Relaxed structures: P-3m1 Nd2O3(0001) on R-3m YOF(01-12)

2 cells of Nd2O3(0001) on 1 of YOF(01-12), with [11-20] along [2-1-10]; the film is strained by −0.1% and −1.4% in the plane and +1.2% along its normal. The learned potential PET-MAD placed the film on the substrate, for up to three pairs of terminations. DFT then relaxed up to 6 Å on each side of the interface, with the rest of the substrate held and the rest of the film rigid, and the same atoms of each slab alone.

The interface (12 F, 16 Nd, 36 O and 12 Y atoms), relaxed in r2SCAN+rVV10:
76
Lattice="3.786 0 0 0 6.6469 0 0 0 56" pbc="T T F"
F 1.893 1.251 7.052
O 0.002 4.604 7.194
Y 0.003 2.542 7.94
Y 1.894 5.513 7.956
F 0 0.275 8.671
O 1.895 3.366 8.78
O 1.894 5.735 10.21
F 0.003 2.275 10.293
Y 1.893 3.607 10.997
Y 0 6.623 11.071
F 1.894 1.315 11.767
O 0 4.492 11.843
O 0 0.181 13.341
F 1.893 3.334 13.4
Y 0 4.681 14.088
Y 1.893 1.065 14.19
F 0 2.412 14.878
O 1.893 5.566 14.937
O 1.893 1.259 16.437
F 0 4.412 16.496
Y 1.893 5.76 17.184
Y 0 2.143 17.287
F 1.893 3.491 17.975
O 0 6.644 18.034
O 0 2.336 19.538
F 1.893 5.491 19.598
Y 0 0.195 20.29
Y 1.893 3.214 20.385
O 1.893 1.074 21.146
F 0 4.571 21.075
O 1.893 3.432 22.624
F 0 6.566 22.721
Y 1.893 1.28 23.425
Y 0 4.302 23.45
O 0 2.192 24.168
F 1.893 5.628 24.173
O 0 4.469 25.773
O 1.893 1.082 25.907
Nd 0 2.237 26.487
Nd 1.893 5.549 26.585
O 1.893 3.37 28.023
O 0 6.576 28.055
Nd 1.894 1.066 29.533
Nd 0.001 4.397 29.542
O 0.001 2.185 30.185
O 1.894 5.524 30.206
O 1.893 1.063 31.939
O 0 4.386 31.939
Nd 0.002 2.186 32.596
Nd 1.895 5.509 32.596
O 1.893 3.286 34.097
O 0 6.609 34.097
Nd 1.895 1.06 35.598
Nd 0.002 4.383 35.598
O 0.003 2.183 36.258
O 1.896 5.506 36.258
O 1.893 1.063 37.995
O 0 4.386 37.995
Nd 0.002 2.186 38.652
Nd 1.895 5.509 38.652
O 1.893 3.286 40.153
O 0 6.609 40.153
Nd 1.895 1.06 41.655
Nd 0.002 4.383 41.655
O 0.003 2.183 42.314
O 1.896 5.506 42.314
O 1.895 1.055 44.12
O 0.002 4.379 44.12
Nd 0.001 2.18 44.829
Nd 1.894 5.503 44.829
O 1.899 3.264 46.377
O 0.006 6.588 46.377
Nd 1.895 1.028 47.956
Nd 0.002 4.351 47.956
O 0.004 2.149 48.656
O 1.897 5.473 48.656

The strained slab of P-3m1 Nd2O3(0001) alone (16 Nd and 24 O atoms), relaxed in r2SCAN+rVV10:
40
Lattice="3.786 0 0 0 6.6469 0 0 0 38.4" pbc="T T F"
O 1.895 1.103 7.917
O 0.002 4.427 7.917
Nd 0.003 2.227 8.578
Nd 1.894 5.55 8.578
O 1.895 3.301 10.1
O 0.003 6.624 10.1
Nd 1.895 1.065 11.597
Nd 0.002 4.389 11.597
O 0.002 2.188 12.26
O 1.895 5.511 12.26
O 1.895 1.058 14.011
O 0.002 4.382 14.011
Nd 0.003 2.181 14.668
Nd 1.896 5.505 14.668
O 1.895 3.281 16.169
O 0.002 6.605 16.169
Nd 1.896 1.056 17.671
Nd 0.003 4.379 17.671
O 0.004 2.179 18.33
O 1.897 5.502 18.33
O 1.895 1.058 20.067
O 0.002 4.382 20.067
Nd 0.003 2.181 20.724
Nd 1.896 5.505 20.724
O 1.895 3.281 22.226
O 0.002 6.605 22.226
Nd 1.896 1.056 23.727
Nd 0.003 4.379 23.727
O 0.004 2.179 24.386
O 1.897 5.502 24.386
O 1.897 1.051 26.192
O 0.004 4.374 26.192
Nd 0.002 2.175 26.902
Nd 1.895 5.499 26.902
O 1.9 3.26 28.45
O 0.007 6.583 28.45
Nd 1.897 1.023 30.029
Nd 0.004 4.347 30.029
O 0.006 2.145 30.729
O 1.899 5.468 30.729
